Relaxed structures from a DFT study of these cases:
- the reaction Li* + pyridine(g) → Li(py)* (py = pyridine) at a top Li atom (originally bonded to 5 F) on LiF(100)
- the reaction Li(py)* + F* → Li vacancy + LiF(py)(g) (py = pyridine) at a top Li atom (originally bonded to 5 F) on LiF(100)
- the reaction Li* + F* → Li vacancy + LiF(g) at a top Li atom (originally bonded to 5 F) on LiF(100)
- the reaction Li* + F* + pyridine(g) → Li vacancy + LiF(py)(g) (py = pyridine) at a top Li atom (originally bonded to 5 F) on LiF(100)
- the etch reaction LiF(s) + pyridine(g) → LiF(py)(g) (py = pyridine) of bulk LiF (Fm-3m)
- a top Li atom (originally bonded to 5 F) carrying 1 py (py = pyridine) on LiF(100)

They can include metastable forms and reference structures, such as a clean host or a free molecule. Learned potentials proposed many of the starting structures, and made any amorphous part.

A slab (C5F75H5Li75N), relaxed in r2SCAN+rVV10 with the first 60 atoms held:
161
Lattice="11.5842 0 0 -5.4514 10.2214 0 0 0 27.5" pbc="T T F"
F 0 0 6
F 2.726 0.682 6
F 5.452 1.363 6
F 8.177 2.044 6
F -0.681 2.726 6
F 2.045 3.407 6
F 4.77 4.088 6
F 7.496 4.77 6
F -1.363 5.451 6
F 1.363 6.133 6
F 4.089 6.814 6
F 6.814 7.496 6
F -2.044 8.177 6
F 0.682 8.859 6
F 3.407 9.54 6
Li 7.155 0.34 6.057
Li 9.881 1.022 6.057
Li 1.022 1.703 6.057
Li 3.748 2.385 6.057
Li 6.473 3.066 6.057
Li 9.199 3.748 6.058
Li 0.341 4.429 6.057
Li 3.066 5.111 6.057
Li 5.792 5.792 6.057
Li -3.066 6.473 6.057
Li -0.341 7.155 6.058
Li 2.385 7.836 6.057
Li 5.111 8.518 6.057
Li -3.748 9.199 6.057
Li -1.022 9.881 6.058
Li 0 0 7.998
F 7.155 0.341 8.009
Li 2.725 0.681 7.998
F 9.881 1.022 8.008
Li 5.451 1.363 7.999
F 1.023 1.704 8.008
Li 8.177 2.044 7.998
F 3.748 2.385 8.009
Li -0.682 2.725 7.998
F 6.474 3.067 8.008
Li 2.044 3.407 7.998
F 9.2 3.748 8.008
Li 4.77 4.088 7.998
F 0.341 4.429 8.008
Li 7.495 4.77 7.998
F 3.067 5.111 8.009
Li -1.363 5.451 7.998
F 5.793 5.792 8.008
Li 1.363 6.133 7.998
F -3.066 6.474 8.008
Li 4.088 6.814 7.998
F -0.34 7.155 8.008
Li 6.814 7.495 7.998
F 2.385 7.837 8.009
Li -2.045 8.177 7.998
F 5.111 8.518 8.008
Li 0.681 8.858 7.998
F -3.747 9.199 8.008
Li 3.407 9.54 7.998
F -1.022 9.881 8.008
F 0 0 9.995
Li 7.155 0.341 9.992
F 2.726 0.681 9.994
Li 9.88 1.022 9.992
F 5.451 1.361 9.995
Li 1.022 1.703 9.991
F 8.176 2.043 9.994
Li 3.751 2.388 9.993
F -0.68 2.725 9.993
Li 6.472 3.069 9.994
F 2.044 3.407 9.995
Li 9.197 3.749 9.994
F 4.77 4.088 9.996
Li 0.342 4.43 9.992
F 7.496 4.77 9.995
Li 3.07 5.112 9.996
F -1.361 5.452 9.993
Li 5.792 5.793 10.002
F 1.363 6.133 9.996
Li -3.069 6.474 9.994
F 4.089 6.815 9.996
Li -0.34 7.155 9.992
F 6.815 7.496 9.997
Li 2.389 7.834 9.996
F -2.043 8.178 9.994
Li 5.112 8.514 9.996
F 0.682 8.859 9.996
Li -3.749 9.196 9.995
F 3.408 9.541 9.995
Li -1.022 9.881 9.991
F 7.154 0.341 11.981
Li 2.724 0.682 11.981
F 9.881 1.021 11.98
Li 5.452 1.365 11.987
F 1.022 1.704 11.98
Li 8.179 2.046 11.984
F 3.746 2.383 11.978
Li -0.681 2.726 11.986
F 6.472 3.06 11.977
Li 2.045 3.41 11.986
F 9.207 3.743 11.972
Li 4.781 4.11 12.007
F 0.342 4.429 11.98
Li 7.479 4.78 12.002
F 3.064 5.11 11.982
Li -1.364 5.448 11.984
F 5.791 5.793 11.987
Li 1.366 6.135 11.988
F -3.061 6.478 11.977
Li 4.106 6.804 12.009
F -0.341 7.156 11.981
Li 6.802 7.476 12.009
F 2.383 7.838 11.98
Li -2.046 8.176 11.985
F 5.111 8.522 11.982
Li 0.683 8.858 11.987
F -3.746 9.202 11.977
Li 3.407 9.537 11.987
F -1.022 9.881 11.983
Li 6.131 10.219 11.986
Li 7.158 0.34 13.924
Li 9.879 1.023 13.924
Li 1.019 1.706 13.924
Li 3.743 2.382 13.908
Li 6.487 3.072 13.908
Li 9.202 3.747 13.921
Li 0.341 4.431 13.924
Li 3.069 5.117 13.925
Li -3.065 6.459 13.912
Li -0.34 7.154 13.925
Li 2.386 7.834 13.926
Li 5.104 8.515 13.923
Li -3.748 9.205 13.907
Li -1.021 9.879 13.923
F 0 0.004 13.997
F 2.726 0.681 13.996
F 5.452 1.364 14.004
F 8.179 2.038 13.996
F -0.682 2.726 13.994
F 2.041 3.405 13.997
F 4.755 4.067 13.998
F 7.531 4.749 13.953
F -1.357 5.453 13.996
F 1.36 6.133 13.994
F 4.07 6.826 13.989
F 6.825 7.52 13.995
F -2.045 8.177 14.004
F 0.68 8.86 13.997
F 3.406 9.543 13.995
Li 5.776 5.803 14.167
N 6.164 5.577 16.312
H 5.226 3.752 16.367
H 7.22 7.336 16.401
C 5.992 4.361 16.836
C 7.101 6.357 16.856
C 6.746 3.873 17.894
C 7.904 5.959 17.916
H 6.571 2.872 18.269
H -2.928 6.632 18.308
C 7.728 4.687 18.442
H 8.345 4.335 19.259

A slab (C5F75H5Li75N), relaxed in r2SCAN+rVV10 with the first 60 atoms held:
161
Lattice="11.5842 0 0 -5.4514 10.2214 0 0 0 27.5" pbc="T T F"
F 0 0 6
F 2.726 0.682 6
F 5.452 1.363 6
F 8.177 2.044 6
F -0.681 2.726 6
F 2.045 3.407 6
F 4.77 4.088 6
F 7.496 4.77 6
F -1.363 5.451 6
F 1.363 6.133 6
F 4.089 6.814 6
F 6.814 7.496 6
F -2.044 8.177 6
F 0.682 8.859 6
F 3.407 9.54 6
Li 7.155 0.34 6.057
Li 9.881 1.022 6.057
Li 1.022 1.703 6.057
Li 3.748 2.385 6.057
Li 6.473 3.066 6.057
Li 9.199 3.748 6.057
Li 0.341 4.429 6.057
Li 3.066 5.111 6.057
Li 5.792 5.792 6.057
Li -3.066 6.473 6.057
Li -0.341 7.155 6.058
Li 2.385 7.836 6.057
Li 5.111 8.518 6.057
Li -3.748 9.199 6.057
Li -1.022 9.881 6.057
Li 0 0 7.998
F 7.155 0.341 8.009
Li 2.725 0.681 7.998
F 9.881 1.022 8.008
Li 5.451 1.363 7.999
F 1.023 1.704 8.008
Li 8.177 2.044 7.998
F 3.748 2.385 8.009
Li -0.682 2.725 7.998
F 6.474 3.067 8.008
Li 2.044 3.407 7.998
F 9.2 3.748 8.008
Li 4.77 4.088 7.998
F 0.341 4.429 8.008
Li 7.495 4.77 7.998
F 3.067 5.111 8.009
Li -1.363 5.451 7.998
F 5.793 5.792 8.008
Li 1.363 6.133 7.998
F -3.066 6.474 8.008
Li 4.088 6.814 7.998
F -0.34 7.155 8.008
Li 6.814 7.495 7.998
F 2.385 7.837 8.009
Li -2.045 8.177 7.998
F 5.111 8.518 8.008
Li 0.681 8.858 7.998
F -3.747 9.199 8.008
Li 3.407 9.54 7.998
F -1.022 9.881 8.008
F 0 0 9.993
Li 7.156 0.341 9.991
F 2.726 0.681 9.991
Li 9.881 1.022 9.991
F 5.452 1.362 9.993
Li 1.023 1.703 9.991
F 8.177 2.044 9.993
Li 3.75 2.388 9.994
F -0.681 2.726 9.993
Li 6.473 3.07 9.994
F 2.044 3.407 9.993
Li 9.196 3.75 9.994
F 4.77 4.089 9.995
Li 0.341 4.43 9.991
F 7.496 4.771 9.996
Li 3.07 5.112 9.994
F -1.362 5.452 9.993
Li 5.792 5.792 10.002
F 1.362 6.133 9.993
Li -3.07 6.473 9.994
F 4.089 6.814 9.995
Li -0.341 7.154 9.991
F 6.815 7.495 9.996
Li 2.389 7.834 9.994
F -2.043 8.177 9.993
Li 5.112 8.514 9.994
F 0.681 8.858 9.993
Li -3.75 9.196 9.995
F 3.407 9.54 9.993
Li -1.023 9.881 9.991
F 7.156 0.34 11.978
Li 2.726 0.681 11.983
F 9.88 1.023 11.978
Li 5.45 1.365 11.985
F 1.021 1.704 11.977
Li 8.176 2.046 11.985
F 3.745 2.38 11.974
Li -0.68 2.724 11.982
F 6.476 3.063 11.979
Li 2.047 3.406 11.984
F 9.202 3.746 11.975
Li 4.78 4.105 12.003
F 0.34 4.43 11.98
Li 7.477 4.781 12.006
F 3.062 5.111 11.977
Li -1.364 5.451 11.984
F 5.792 5.792 11.989
Li 1.365 6.133 11.984
F -3.061 6.473 11.98
Li 4.108 6.804 12.004
F -0.339 7.154 11.98
Li 6.804 7.48 12.005
F 2.382 7.837 11.975
Li -2.046 8.179 11.983
F 5.109 8.521 11.98
Li 0.681 8.86 11.982
F -3.744 9.203 11.975
Li 3.409 9.538 11.986
F -1.02 9.879 11.977
Li -5.45 10.219 11.985
Li 7.155 0.343 13.924
Li 9.882 1.021 13.923
Li 1.021 1.704 13.924
Li 3.747 2.382 13.92
Li 6.463 3.069 13.92
Li 9.206 3.741 13.907
Li 0.34 4.428 13.924
Li 3.072 5.1 13.913
Li -3.07 6.483 13.915
Li -0.341 7.154 13.924
Li 2.378 7.842 13.908
Li 5.119 8.514 13.927
Li -3.746 9.204 13.921
Li -1.021 9.88 13.924
F -0.001 0.007 13.992
F 2.726 0.681 13.991
F 5.453 1.356 13.991
F 8.178 2.043 13.996
F -0.684 2.727 13.993
F 2.037 3.405 13.993
F 4.752 4.061 13.973
F 7.523 4.755 14.001
F -1.362 5.451 14.001
F 1.362 6.132 14.001
F 4.061 6.83 13.996
F 6.834 7.522 13.976
F -2.036 8.178 13.993
F 0.685 8.858 13.994
F 3.407 9.543 13.995
Li 5.794 5.796 14.164
N 5.764 5.774 16.311
H 7.613 4.891 16.42
H 3.913 6.655 16.386
C 6.774 5.248 17.009
C 4.707 6.227 16.99
C 6.77 5.15 18.394
C 4.612 6.168 18.374
H 7.617 4.716 18.909
H 3.729 6.547 18.873
C 5.665 5.618 19.09
H 5.626 5.556 20.171

A molecule (C5FH5LiN), relaxed in r2SCAN+rVV10:
13
C5FH5LiN
Li 0.422 -0.593 -2.877
F 1.978 -0.26 -3.15
N -0.221 -0.299 -0.998
C -1.332 -0.402 -0.261
C -1.377 -0.086 1.087
C -0.215 0.359 1.703
C 0.942 0.47 0.947
C 0.902 0.133 -0.399
H -2.22 -0.753 -0.775
H -2.303 -0.188 1.637
H -0.214 0.615 2.755
H 1.87 0.812 1.386
H 1.769 0.194 -1.055
